Relaxed surfaces of Pt4Ge2BeSi (P21)

Miller indices refer to the conventional cell with roughly a = 7.2 Å, b = 5.5 Å, c = 7.0 Å, beta = 120.9°. A slab's termination, or an adsorbate's site, needn't be the most stable one. Unless it was free, the lattice is the bulk crystal's, which may come from another functional.

A (100) slab (4 Be, 8 Ge, 16 Pt and 4 Si atoms), relaxed in PBEsol:
32
Lattice="5.5694 0 0 0 7.0524 0 0 0 25.2442" pbc="T T F"
Ge 3.812 4.34 7.173
Ge 4.627 0.914 7.313
Pt 0.081 5.815 8.129
Pt 2.735 2.304 8.302
Pt 2.818 6.474 8.307
Pt 5.534 2.888 8.502
Be 1.048 0.803 8.94
Si 1.812 4.381 9.005
Si 4.518 6.418 10.089
Be 3.803 2.915 10.197
Pt 2.759 0.851 10.856
Pt 5.507 4.362 10.914
Pt 5.523 1.369 11.017
Pt 2.78 4.933 11.164
Ge 1.731 2.854 12.047
Ge 1.037 6.425 12.132
Ge 3.822 1.063 13.112
Ge 4.516 4.634 13.197
Pt 5.565 2.554 14.08
Pt 2.738 6.118 14.228
Pt 2.722 3.125 14.33
Pt 5.544 6.637 14.389
Be 1.018 4.573 15.048
Si 1.733 1.07 15.155
Si 4.596 3.106 16.24
Be 3.833 6.684 16.305
Pt 2.75 4.6 16.742
Pt 0.033 1.013 16.937
Pt 5.52 5.184 16.942
Pt 2.865 1.673 17.115
Ge 1.842 6.574 17.931
Ge 1.027 3.148 18.071

A (10-1) slab (4 Be, 8 Ge, 16 Pt and 4 Si atoms), relaxed in PBEsol:
32
Lattice="5.5694 0 0 0 7.0676 0 0 0 25.2643" pbc="T T F"
Ge 4.578 6.085 7.083
Be 3.813 2.53 7.709
Pt 5.561 1.118 8.107
Pt 2.786 4.576 8.074
Pt 5.531 3.977 8.169
Pt 2.861 0.488 8.311
Si 1.76 2.548 8.875
Ge 1.022 6.068 9.084
Si 4.492 0.673 10.196
Ge 3.875 4.355 10.232
Pt 0.035 2.696 10.866
Pt 2.74 2.172 11.156
Pt 2.76 6.413 11.225
Pt 5.545 5.885 11.422
Be 1.023 0.824 12.035
Ge 1.743 4.276 12.171
Ge 4.528 2.388 13.093
Be 3.808 5.839 13.229
Pt 2.761 0.778 13.842
Pt 5.545 0.251 14.04
Pt 5.525 4.491 14.108
Pt 2.82 3.968 14.398
Ge 1.09 2.308 15.032
Si 1.707 5.991 15.068
Ge 3.806 0.596 16.18
Si 4.545 4.116 16.39
Pt 0.076 6.176 16.954
Pt 2.746 2.687 17.095
Pt 0.001 2.088 17.191
Pt 2.776 5.546 17.157
Be 1.028 4.134 17.555
Ge 1.793 0.579 18.182

A (20-1) slab (6 Be, 12 Ge, 24 Pt and 6 Si atoms), relaxed in PBEsol:
48
Lattice="5.5694 0 0 0 12.3488 0 0 0 24.4681" pbc="T T F"
Ge 1.052 10.22 7.152
Pt 0.049 0.168 7.271
Pt 2.885 11.965 7.298
Be 3.862 1.647 7.562
Si 1.736 1.131 8.622
Ge 4.57 5.079 8.622
Pt 5.522 2.732 8.693
Ge 1.799 7.258 8.78
Si 4.528 11.127 8.811
Pt 2.779 3.27 8.862
Pt 5.499 8.995 9.11
Pt 2.716 9.559 9.061
Pt 0.018 0.266 10.427
Be 3.779 7.976 10.445
Pt 2.733 12.087 10.421
Ge 0.986 4.101 10.538
Pt 5.543 6.482 10.524
Be 1.03 10.423 10.495
Pt 2.837 5.752 10.558
Ge 3.909 2.086 10.677
Pt 2.747 9.494 11.946
Pt 5.542 8.906 12.007
Si 1.76 7.234 12.133
Ge 4.52 11.245 12.183
Ge 1.735 1.104 12.285
Si 4.545 5.115 12.335
Pt 5.532 2.855 12.522
Pt 2.757 3.443 12.461
Ge 1.124 10.263 13.791
Pt 2.758 5.867 13.944
Pt 0.053 6.597 13.91
Ge 3.771 8.248 13.93
Pt 5.517 0.262 14.047
Be 3.815 1.926 13.973
Be 0.994 4.372 14.023
Pt 2.803 12.082 14.041
Pt 5.501 2.79 15.407
Pt 2.714 3.354 15.358
Pt 5.564 9.079 15.606
Si 1.744 1.222 15.657
Ge 4.584 5.091 15.688
Ge 1.785 7.27 15.846
Pt 2.738 9.617 15.775
Si 4.521 11.218 15.846
Be 1.077 10.702 16.906
Pt 0.101 0.384 17.17
Pt 2.834 12.181 17.197
Ge 3.837 2.129 17.316
